Relaxed structures from a DFT study of CH3CH2CH2CH adsorbed on Si-terminated C54-TiSi2(111)

They can include metastable forms and reference structures, such as a clean host or a free molecule. Learned potentials proposed many of the starting structures, and made any amorphous part.

A slab (C4H8Si48Ti24), relaxed in rev-vdW-DF2 with the first 30 atoms held:
84
Lattice="11.8869 0 0 -3.2621 11.4608 0 0 0 25" pbc="T T F"
Si 0.07 2.651 6
Si 6.014 2.651 6
Si 2.945 6.471 6
Si 8.889 6.471 6
Si -0.123 10.292 6
Si 5.82 10.292 6
Si 3.042 1.896 6.934
Si 8.986 1.896 6.934
Si -0.026 5.716 6.934
Si 5.917 5.716 6.934
Si 2.849 9.536 6.934
Si 8.792 9.536 6.934
Ti 5.072 0.384 7.256
Ti 11.016 0.384 7.256
Ti 2.004 4.204 7.256
Ti 7.947 4.204 7.256
Ti -1.065 8.024 7.256
Ti 4.879 8.024 7.256
Ti -0.968 3.448 8.19
Ti 4.975 3.448 8.19
Ti 1.907 7.269 8.19
Ti 7.85 7.269 8.19
Ti -1.162 11.089 8.19
Ti 4.782 11.089 8.19
Si 1.062 1.936 8.512
Si 7.005 1.936 8.512
Si 3.937 5.757 8.512
Si 9.88 5.757 8.512
Si 0.868 9.577 8.512
Si 6.812 9.577 8.512
Si 3.992 1.222 9.45
Si 3.802 8.84 9.444
Si 9.937 1.201 9.464
Si 0.93 5.028 9.456
Si 6.874 5.033 9.459
Si -2.127 8.847 9.45
Si 2.926 3.458 9.733
Si 8.866 3.45 9.735
Si -0.145 7.268 9.725
Si 5.795 7.277 9.739
Si 2.708 11.099 9.7
Si 8.663 11.079 9.722
Si -0.044 2.708 10.535
Si 5.891 2.709 10.536
Si 2.834 6.532 10.532
Si 8.781 6.515 10.541
Si -0.241 10.354 10.537
Si 5.65 10.336 10.628
Ti 1.991 1.184 11.116
Ti 7.925 1.195 11.117
Ti -1.072 4.999 11.132
Ti 4.875 5.011 11.134
Ti 1.789 8.823 11.086
Ti 7.759 8.808 11.102
Ti 4.936 0.443 11.876
Ti 10.915 0.459 11.891
Ti 1.859 4.261 11.897
Ti 7.809 4.271 11.9
Ti -1.194 8.086 11.886
Ti 4.73 8.081 11.944
Si -2.292 10.38 12.236
Si 3.813 2.742 12.262
Si 9.745 2.733 12.268
Si 0.754 6.575 12.253
Si 6.702 6.575 12.262
Si 3.635 10.384 12.289
Si 0.201 2.611 12.895
Si 6.155 2.595 12.892
Si 3.09 6.367 12.881
Si 9.034 6.428 12.904
Si 0.051 10.214 12.888
Si 6.325 10.143 12.961
C 4.685 9.691 13.799
H 4.536 8.578 13.965
H 2.291 8.457 14.845
H 2.379 10.958 14.943
H 4.798 11.408 15.104
C 4.443 10.365 15.17
C 2.989 10.365 15.65
C 2.377 8.977 15.812
H 5.076 9.863 15.925
H 1.365 9.036 16.239
H 2.987 8.345 16.479
H 2.953 10.905 16.612

A slab (C4H8Si48Ti24), relaxed in rev-vdW-DF2 with the first 30 atoms held:
84
Lattice="11.8869 0 0 -3.2621 11.4608 0 0 0 25" pbc="T T F"
Si 0.07 2.651 6
Si 6.014 2.651 6
Si 2.945 6.471 6
Si 8.889 6.471 6
Si -0.123 10.292 6
Si 5.82 10.292 6
Si 3.042 1.896 6.934
Si 8.986 1.896 6.934
Si -0.026 5.716 6.934
Si 5.917 5.716 6.934
Si 2.849 9.536 6.934
Si 8.792 9.536 6.934
Ti 5.072 0.384 7.256
Ti 11.016 0.384 7.256
Ti 2.004 4.204 7.256
Ti 7.947 4.204 7.256
Ti -1.065 8.024 7.256
Ti 4.879 8.024 7.256
Ti -0.968 3.448 8.19
Ti 4.975 3.448 8.19
Ti 1.907 7.269 8.19
Ti 7.85 7.269 8.19
Ti -1.162 11.089 8.19
Ti 4.782 11.089 8.19
Si 1.062 1.936 8.512
Si 7.005 1.936 8.512
Si 3.937 5.757 8.512
Si 9.88 5.757 8.512
Si 0.868 9.577 8.512
Si 6.812 9.577 8.512
Si 9.935 1.222 9.45
Si -2.141 8.84 9.444
Si 3.993 1.201 9.464
Si 0.93 5.033 9.459
Si 6.874 5.028 9.456
Si 3.817 8.846 9.45
Si 2.922 3.45 9.735
Si 8.869 3.458 9.732
Si -0.149 7.277 9.739
Si 5.798 7.268 9.725
Si 2.72 11.079 9.722
Si 8.652 11.099 9.7
Si -0.052 2.709 10.536
Si 5.9 2.708 10.535
Si 2.838 6.515 10.541
Si 8.777 6.532 10.532
Si 5.703 10.354 10.537
Si -0.294 10.336 10.627
Ti 1.982 1.194 11.117
Ti 7.934 1.184 11.116
Ti -1.069 5.011 11.134
Ti 4.871 4.999 11.132
Ti 1.815 8.809 11.102
Ti 7.732 8.823 11.086
Ti 10.879 0.443 11.876
Ti 4.972 0.459 11.891
Ti 1.865 4.271 11.9
Ti 7.802 4.261 11.897
Ti -1.214 8.081 11.943
Ti 4.749 8.086 11.886
Si 3.651 10.38 12.236
Si 3.801 2.733 12.268
Si 9.756 2.742 12.262
Si 0.758 6.575 12.262
Si 6.698 6.575 12.253
Si -2.309 10.383 12.29
Si 0.211 2.595 12.892
Si 6.145 2.611 12.895
Si 3.09 6.428 12.904
Si 9.033 6.366 12.88
Si 5.994 10.214 12.888
Si 0.379 10.145 12.961
C -1.26 9.689 13.798
H -1.408 8.575 13.962
H 8.234 8.444 14.838
H 8.316 10.944 14.949
H -1.154 11.402 15.109
C -1.505 10.358 15.171
C 8.928 10.35 15.653
C 8.321 8.959 15.808
H -0.869 9.856 15.924
H 7.311 9.012 16.239
H 8.936 8.325 16.469
H -2.995 10.884 16.617

A slab (C4H8Si48Ti24), relaxed in rev-vdW-DF2 with the first 30 atoms held:
84
Lattice="11.8869 0 0 -3.2621 11.4608 0 0 0 25" pbc="T T F"
Si 0.07 2.651 6
Si 6.014 2.651 6
Si 2.945 6.471 6
Si 8.889 6.471 6
Si -0.123 10.292 6
Si 5.82 10.292 6
Si 3.042 1.896 6.934
Si 8.986 1.896 6.934
Si -0.026 5.716 6.934
Si 5.917 5.716 6.934
Si 2.849 9.536 6.934
Si 8.792 9.536 6.934
Ti 5.072 0.384 7.256
Ti 11.016 0.384 7.256
Ti 2.004 4.204 7.256
Ti 7.947 4.204 7.256
Ti -1.065 8.024 7.256
Ti 4.879 8.024 7.256
Ti -0.968 3.448 8.19
Ti 4.975 3.448 8.19
Ti 1.907 7.269 8.19
Ti 7.85 7.269 8.19
Ti -1.162 11.089 8.19
Ti 4.782 11.089 8.19
Si 1.062 1.936 8.512
Si 7.005 1.936 8.512
Si 3.937 5.757 8.512
Si 9.88 5.757 8.512
Si 0.868 9.577 8.512
Si 6.812 9.577 8.512
Si 9.947 1.209 9.45
Si 0.918 5.04 9.443
Si 4.004 1.217 9.452
Si 6.872 5.025 9.461
Si -2.145 8.85 9.455
Si 3.805 8.845 9.458
Si 8.87 3.443 9.722
Si 2.9 3.459 9.736
Si -0.149 7.284 9.721
Si 5.798 7.271 9.73
Si 2.731 11.091 9.734
Si 8.666 11.097 9.719
Si 5.912 2.703 10.546
Si 2.829 6.518 10.532
Si 8.759 6.527 10.535
Si -0.235 10.327 10.539
Si 5.69 10.334 10.547
Si -0.026 2.73 10.632
Ti 1.996 1.163 11.093
Ti 7.957 1.187 11.127
Ti -1.098 5.022 11.072
Ti 4.866 5 11.148
Ti 1.804 8.819 11.126
Ti 7.738 8.819 11.124
Ti 4.94 0.431 11.901
Ti 10.879 0.412 11.892
Ti 7.843 4.242 11.899
Ti -1.208 8.078 11.892
Ti 4.746 8.078 11.898
Ti 1.822 4.234 12.005
Si 3.849 2.723 12.174
Si 9.882 2.761 12.234
Si 0.747 6.568 12.224
Si -2.309 10.361 12.227
Si 6.703 6.553 12.25
Si 3.637 10.386 12.261
Si 6.168 2.591 12.91
Si 3.068 6.435 12.883
Si 9.042 6.406 12.894
Si 0.021 10.232 12.905
Si 5.975 10.226 12.911
Si 0.323 2.206 13.072
C 1.157 3.523 14.039
H 2.059 3.074 14.495
H -0.544 4.761 14.562
C 0.401 4.414 15.019
H 0.998 5.327 15.199
H 11.358 1.764 15.735
H 10.031 2.941 15.857
C 10.977 2.616 16.321
C 0.095 3.764 16.379
H 1.04 3.412 16.83
H -0.293 4.55 17.05
H 10.746 2.239 17.328

A slab (C4H8Si48Ti24), relaxed in rev-vdW-DF2 with the first 30 atoms held:
84
Lattice="11.8869 0 0 -3.2621 11.4608 0 0 0 25" pbc="T T F"
Si 0.07 2.651 6
Si 6.014 2.651 6
Si 2.945 6.471 6
Si 8.889 6.471 6
Si -0.123 10.292 6
Si 5.82 10.292 6
Si 3.042 1.896 6.934
Si 8.986 1.896 6.934
Si -0.026 5.716 6.934
Si 5.917 5.716 6.934
Si 2.849 9.536 6.934
Si 8.792 9.536 6.934
Ti 5.072 0.384 7.256
Ti 11.016 0.384 7.256
Ti 2.004 4.204 7.256
Ti 7.947 4.204 7.256
Ti -1.065 8.024 7.256
Ti 4.879 8.024 7.256
Ti -0.968 3.448 8.19
Ti 4.975 3.448 8.19
Ti 1.907 7.269 8.19
Ti 7.85 7.269 8.19
Ti -1.162 11.089 8.19
Ti 4.782 11.089 8.19
Si 1.062 1.936 8.512
Si 7.005 1.936 8.512
Si 3.937 5.757 8.512
Si 9.88 5.757 8.512
Si 0.868 9.577 8.512
Si 6.812 9.577 8.512
Si 6.869 5.02 9.443
Si 3.999 1.208 9.456
Si 9.942 1.212 9.459
Si 0.94 5.026 9.451
Si -2.144 8.842 9.464
Si 3.8 8.862 9.452
Si 2.921 3.447 9.725
Si 8.864 3.456 9.737
Si -0.156 7.259 9.72
Si 5.779 7.278 9.702
Si 2.732 11.098 9.733
Si 8.672 11.091 9.736
Si -0.038 2.696 10.541
Si 5.902 2.709 10.531
Si 2.827 6.534 10.536
Si -0.237 10.35 10.534
Si 5.7 10.35 10.538
Si 8.717 6.511 10.626
Ti 1.996 1.18 11.133
Ti 7.943 1.191 11.135
Ti -1.059 4.991 11.105
Ti 4.854 5 11.083
Ti 1.797 8.825 11.117
Ti 7.733 8.83 11.121
Ti 4.928 0.443 11.897
Ti 10.875 0.45 11.901
Ti 1.872 4.268 11.886
Ti 7.799 4.261 11.939
Ti -1.162 8.105 11.887
Ti 4.745 8.084 11.875
Si 0.775 6.562 12.237
Si 3.817 2.755 12.257
Si 9.769 2.756 12.262
Si 6.693 6.551 12.291
Si -2.336 10.376 12.268
Si 3.62 10.383 12.261
Si 0.213 2.609 12.904
Si 6.149 2.558 12.882
Si 3.118 6.4 12.887
Si 5.962 10.232 12.896
Si 0.007 10.256 12.895
Si 9.381 6.359 12.967
C 7.759 5.836 13.784
H 7.666 4.709 13.929
H 5.283 6.337 14.925
H 7.504 7.522 15.116
C 7.425 6.422 15.17
H 5.968 4.926 15.735
C 6.036 6.027 15.672
H 8.184 6.088 15.901
C 5.707 6.657 17.023
H 5.728 7.755 16.958
H 4.707 6.361 17.368
H 6.433 6.354 17.793

A slab (C4H8Si48Ti24), relaxed in rev-vdW-DF2 with the first 30 atoms held:
84
Lattice="11.8869 0 0 -3.2621 11.4608 0 0 0 25" pbc="T T F"
Si 0.07 2.651 6
Si 6.014 2.651 6
Si 2.945 6.471 6
Si 8.889 6.471 6
Si -0.123 10.292 6
Si 5.82 10.292 6
Si 3.042 1.896 6.934
Si 8.986 1.896 6.934
Si -0.026 5.716 6.934
Si 5.917 5.716 6.934
Si 2.849 9.536 6.934
Si 8.792 9.536 6.934
Ti 5.072 0.384 7.256
Ti 11.016 0.384 7.256
Ti 2.004 4.204 7.256
Ti 7.947 4.204 7.256
Ti -1.065 8.024 7.256
Ti 4.879 8.024 7.256
Ti -0.968 3.448 8.19
Ti 4.975 3.448 8.19
Ti 1.907 7.269 8.19
Ti 7.85 7.269 8.19
Ti -1.162 11.089 8.19
Ti 4.782 11.089 8.19
Si 1.062 1.936 8.512
Si 7.005 1.936 8.512
Si 3.937 5.757 8.512
Si 9.88 5.757 8.512
Si 0.868 9.577 8.512
Si 6.812 9.577 8.512
Si 9.937 1.2 9.442
Si 4.009 1.207 9.452
Si 0.925 5.022 9.464
Si 6.869 5.04 9.452
Si 3.805 8.848 9.456
Si -2.137 8.852 9.459
Si 2.914 3.439 9.721
Si 8.848 3.459 9.701
Si -0.146 7.27 9.736
Si 5.801 7.278 9.733
Si 2.728 11.089 9.726
Si 8.671 11.095 9.734
Si 5.896 2.713 10.542
Si 2.832 6.53 10.534
Si 8.768 6.53 10.538
Si -0.231 10.338 10.542
Si 5.708 10.35 10.531
Si -0.101 2.691 10.622
Ti 2.01 1.173 11.107
Ti 7.925 1.18 11.088
Ti -1.084 5.01 11.12
Ti 4.866 5.006 11.117
Ti 1.802 8.821 11.134
Ti 7.75 8.832 11.134
Ti 4.941 0.449 11.888
Ti 10.866 0.44 11.93
Ti 1.907 4.284 11.887
Ti 7.814 4.263 11.877
Ti -1.205 8.092 11.902
Ti 4.735 8.084 11.897
Si 3.848 2.744 12.24
Si 9.769 2.737 12.284
Si 0.733 6.556 12.267
Si 6.69 6.563 12.26
Si -2.313 10.399 12.263
Si 3.623 10.395 12.256
Si 6.195 2.574 12.896
Si 3.076 6.434 12.895
Si 9.032 6.412 12.895
Si 5.956 10.2 12.882
Si 0.017 10.252 12.906
Si 0.556 2.544 12.971
C 10.822 2.001 13.773
H 10.729 0.867 13.892
C 10.434 2.529 15.164
H 10.629 3.615 15.199
H 9.344 2.402 15.297
H 1.248 1.465 15.416
H 1.094 3.034 16.242
H 10.898 0.75 16.302
C 11.165 1.822 16.314
C 0.797 1.974 16.285
H 1.255 1.531 17.181
H 10.773 2.225 17.262
